Relaxed surfaces of ZnCl2 (I-42d)

Miller indices refer to the conventional cell with roughly a = 5.3 Å, c = 10.3 Å. A slab's termination, or an adsorbate's site, needn't be the most stable one. Unless it was free, the lattice is the bulk crystal's, which may come from another functional.

A (111) slab (24 Cl and 12 Zn atoms), relaxed in r2SCAN+rVV10 with the first 14 atoms held:
36
Lattice="7.556 0 0 -3.778 11.0113 0 0 0 24.5872" pbc="T T F"
Cl -0.001 0.566 10.52
Cl 3.779 0.567 10.519
Zn 1.889 1.781 10.963
Cl -1.89 8.501 11.406
Cl 1.89 8.5 11.407
Zn 0 9.715 11.85
Cl 0.001 5.424 12.293
Cl 3.777 5.424 12.294
Zn -1.889 6.638 12.737
Cl 1.89 2.347 13.181
Cl 5.666 2.347 13.18
Zn 0 3.561 13.624
Cl -0.001 10.281 14.069
Cl 3.779 10.282 14.067
Cl 0.003 2.384 7.242
Cl -1.903 10.165 7.597
Cl 1.899 9.897 7.943
Zn 0.087 0.149 8.231
Cl 0.188 6.465 8.466
Zn -0.016 4.199 8.575
Cl 3.824 6.822 8.693
Zn 1.894 7.997 9.154
Cl 2.065 3.706 9.714
Cl 5.666 3.653 9.783
Zn 3.994 5.112 10.085
Cl 1.803 7.209 14.271
Zn 5.686 0.458 14.458
Cl -1.961 7.285 14.905
Zn 3.563 8.301 15.221
Cl 0.181 4.369 15.792
Cl 3.814 4.251 15.906
Zn 2.028 5.709 15.954
Zn 3.372 2.111 16.388
Cl 5.41 1.159 16.609
Cl 1.568 1.121 16.843
Cl 2.907 7.432 17.286

A (100) slab (20 Cl and 10 Zn atoms), relaxed in r2SCAN+rVV10:
30
Lattice="5.3429 0 0 0 10.3429 0 0 0 27.2991" pbc="T T F"
Cl 3.784 9.062 6.98
Cl 1.198 6.405 7.146
Zn 5.157 7.978 8.173
Zn 2.265 5.668 8.905
Cl 4.02 1.245 9.688
Cl 1.382 3.763 9.65
Cl 4.119 6.434 9.748
Cl 1.272 8.956 9.674
Zn 2.713 2.497 11.032
Zn 0 10.276 10.988
Cl 1.325 1.243 12.312
Cl 3.999 3.839 12.335
Cl 1.335 6.416 12.34
Cl 4.011 9.021 12.351
Zn 2.671 5.122 13.65
Zn 0 7.731 13.65
Cl 1.332 9.021 14.948
Cl 4.018 1.243 14.987
Cl 1.344 3.839 14.964
Cl 4.008 6.416 14.959
Zn 2.63 2.497 16.267
Zn 0 10.276 16.311
Cl 1.323 1.245 17.611
Cl 3.96 3.763 17.649
Cl 1.224 6.434 17.551
Cl 4.071 8.956 17.625
Zn 3.078 5.668 18.394
Zn 0.186 7.978 19.126
Cl 4.145 6.405 20.153
Cl 1.559 9.062 20.319

A (112) slab (40 Cl and 20 Zn atoms), relaxed in r2SCAN+rVV10 with the first 24 atoms held:
60
Lattice="7.556 0 0 0 12.8089 0 0 0 29.1943" pbc="T T F"
Cl 1.888 1.326 13.072
Cl 5.668 1.325 13.071
Cl 0.001 4.528 13.072
Cl 3.777 4.527 13.071
Cl 1.888 7.73 13.072
Cl 5.668 7.729 13.071
Cl 0.001 10.932 13.072
Cl 3.777 10.932 13.071
Zn 3.778 0.281 13.834
Zn 5.667 3.484 13.834
Zn 3.778 6.686 13.834
Zn 5.667 9.888 13.834
Cl -0.001 0.351 16.122
Cl 3.779 0.352 16.123
Cl 1.89 3.554 16.122
Cl 5.666 3.554 16.123
Cl -0.001 6.756 16.122
Cl 3.779 6.757 16.123
Cl 1.89 9.958 16.122
Cl 5.666 9.959 16.123
Zn 0 2.51 16.885
Zn 1.889 5.712 16.885
Zn 0 8.914 16.885
Zn 1.889 12.117 16.885
Cl 5.368 9.945 6.943
Cl 3.414 0.109 7.009
Cl 5.439 3.058 6.972
Cl 1.57 3.334 7.016
Cl 3.554 6.361 7.2
Cl 6.883 6.81 7.375
Zn 3.354 2.377 7.702
Zn 5.428 5.108 7.784
Zn 4.952 7.954 7.985
Zn 4.689 11.63 8.22
Cl 3.74 2.207 9.985
Cl 3.912 8.672 9.958
Cl 0.129 8.752 10.038
Cl 1.854 11.938 10.042
Cl 7.507 2.279 10.11
Cl 5.5 5.259 10.107
Cl 1.813 5.508 10.071
Cl 5.674 11.994 10.148
Zn 1.86 1.313 10.805
Zn 7.496 4.452 10.792
Zn 2.018 7.642 10.782
Zn 0.021 10.856 10.819
Cl 5.787 12.094 18.582
Cl 0.108 9.001 19.132
Cl 7.406 2.505 19.192
Cl 3.789 2.601 19.228
Zn 4.094 4.778 19.214
Cl 2.094 5.772 19.151
Cl 5.902 5.946 19.23
Cl 2.046 12.188 19.152
Zn 5.61 1.22 19.745
Cl 3.955 9.157 19.855
Zn 4.075 11.396 19.923
Zn 5.947 8.11 20.391
Cl 4.719 0.114 21.559
Cl 6.346 7.764 22.447

A (110) slab (16 Cl and 8 Zn atoms), relaxed in r2SCAN+rVV10:
24
Lattice="6.4045 0 0 -1.9472 6.1013 0 0 0 27.1643" pbc="T T F"
Cl -0.609 5.418 6.809
Cl 3.349 2.383 7.101
Zn 5.212 3.537 7.544
Cl 0.04 2.199 8.874
Zn 2.143 2.997 8.933
Cl 2.343 5.263 8.967
Cl 3.222 2.215 10.79
Cl -0.889 5.27 10.782
Zn 1.251 6.049 10.788
Zn 4.442 6.015 12.649
Cl 0.056 2.187 12.653
Cl 2.294 5.286 12.661
Cl 3.267 2.236 14.503
Zn 5.415 2.964 14.516
Cl -0.918 5.237 14.511
Cl 0.084 2.22 16.383
Zn 2.225 2.999 16.377
Cl 2.248 5.266 16.374
Cl 3.316 2.213 18.198
Zn 1.17 6.048 18.231
Cl -0.934 5.249 18.29
Zn 6.186 0.486 19.62
Cl 2.375 5.434 20.063
Cl 0.365 2.367 20.355

A (101) slab (24 Cl and 12 Zn atoms), relaxed in r2SCAN+rVV10 with the first 14 atoms held:
36
Lattice="6.4045 0 0 -1.9472 9.7117 0 0 0 28.1808" pbc="T T F"
Cl 0.903 1.054 11.717
Cl 3.131 5.91 11.717
Cl 4.106 2.525 12.903
Cl -0.07 7.38 12.903
Zn 1.947 2.046 13.497
Zn 4.176 6.902 13.497
Cl 0.904 3.995 14.09
Cl 3.132 8.851 14.09
Zn 5.149 3.515 14.684
Zn 0.974 8.371 14.684
Cl 1.876 0.608 15.278
Cl 4.105 5.464 15.278
Cl 5.079 2.077 16.464
Cl 0.903 6.933 16.464
Cl 1.123 9.601 7.018
Cl -0.173 1.538 8.143
Cl 2.188 6.272 8.312
Zn 4.049 0.932 8.604
Cl -1.049 7.841 9.248
Cl 3.091 2.895 9.402
Zn 0.287 6.103 9.398
Zn 0.958 2.38 9.865
Zn 3.253 7.424 10
Cl -0.191 4.322 10.565
Cl 2.226 9.316 10.57
Cl 1.901 3.413 17.598
Cl 4.014 8.449 17.648
Zn 1.872 8.059 18.237
Zn -0.267 2.934 18.27
Zn 2.986 4.955 18.75
Cl 2.71 0.179 18.827
Cl 5.178 4.948 18.838
Zn -1.331 9.217 19.597
Cl 1.826 6.427 19.873
Cl 6.065 1.589 20.038
Cl -1.369 7.796 21.188

A (001) slab (12 Cl and 6 Zn atoms), relaxed in r2SCAN+rVV10:
18
Lattice="5.3429 0 0 0 5.3429 0 0 0 29.4544" pbc="T T F"
Cl 1.459 4.205 6.797
Zn 0.453 4.973 8.459
Cl 1.257 1.437 9.564
Cl 4.053 4.113 9.597
Zn 5.213 2.638 10.895
Cl 3.899 1.34 12.183
Cl 1.237 3.98 12.157
Zn 2.564 2.675 13.452
Cl 1.246 1.336 14.727
Cl 3.89 4.007 14.727
Zn 2.564 5.339 16.003
Cl 3.899 1.331 17.272
Cl 1.237 4.035 17.298
Zn 5.213 0.033 18.559
Cl 1.257 1.234 19.89
Cl 4.053 3.901 19.858
Zn 0.453 3.042 20.995
Cl 1.459 3.81 22.658

A (101) slab (40 Cl and 20 Zn atoms), relaxed in r2SCAN+rVV10 with the first 22 atoms held:
60
Lattice="6.4045 0 0 -1.9472 9.7117 0 0 0 37.6746" pbc="T T F"
Zn 5.149 3.515 14.684
Zn 0.974 8.371 14.684
Cl 1.876 0.608 15.278
Cl 4.105 5.464 15.278
Cl 5.079 2.077 16.464
Cl 0.903 6.933 16.464
Cl 1.877 3.547 17.65
Cl 4.106 8.403 17.65
Zn -0.281 3.069 18.244
Zn 1.947 7.924 18.244
Cl 2.851 0.162 18.837
Cl 5.079 5.018 18.837
Zn 2.921 4.538 19.431
Zn -1.255 9.394 19.431
Cl 6.052 1.631 20.025
Cl 1.876 6.487 20.025
Cl 2.85 3.1 21.211
Cl -1.326 7.956 21.211
Cl -0.351 4.57 22.397
Cl 1.877 9.426 22.397
Zn 3.894 4.091 22.991
Zn -0.281 8.947 22.991
Cl 1.118 9.622 7.051
Cl -0.186 1.552 8.196
Cl 2.185 6.297 8.351
Zn 4.032 0.951 8.644
Cl -1.044 7.868 9.269
Zn 0.286 6.125 9.442
Cl 3.07 2.903 9.464
Zn 0.937 2.387 9.926
Zn 3.258 7.464 10.024
Cl -0.198 4.344 10.607
Cl 2.209 9.339 10.61
Cl 3.163 5.965 11.748
Cl 0.857 1.059 11.783
Cl 4.077 2.531 12.949
Cl -0.093 7.384 12.929
Zn 1.931 2.046 13.513
Zn 4.165 6.92 13.55
Cl 0.892 3.981 14.121
Cl 3.121 8.845 14.133
Cl 0.619 1.164 23.548
Cl 2.853 6.031 23.548
Zn 4.879 0.701 24.149
Zn 0.714 5.555 24.139
Cl 3.838 2.639 24.726
Cl -0.33 7.49 24.743
Cl 0.65 4.108 25.886
Cl 2.87 9.021 25.934
Cl 3.862 5.46 27.037
Cl 1.537 0.792 27.106
Zn 5.801 0.416 27.708
Zn 1.693 4.971 27.702
Zn 4.946 7.002 28.19
Cl 4.69 2.245 28.3
Cl 0.735 6.985 28.275
Zn 2.595 1.559 29.056
Cl 3.798 8.476 29.324
Cl 1.625 3.64 29.481
Cl 2.552 0.136 30.644
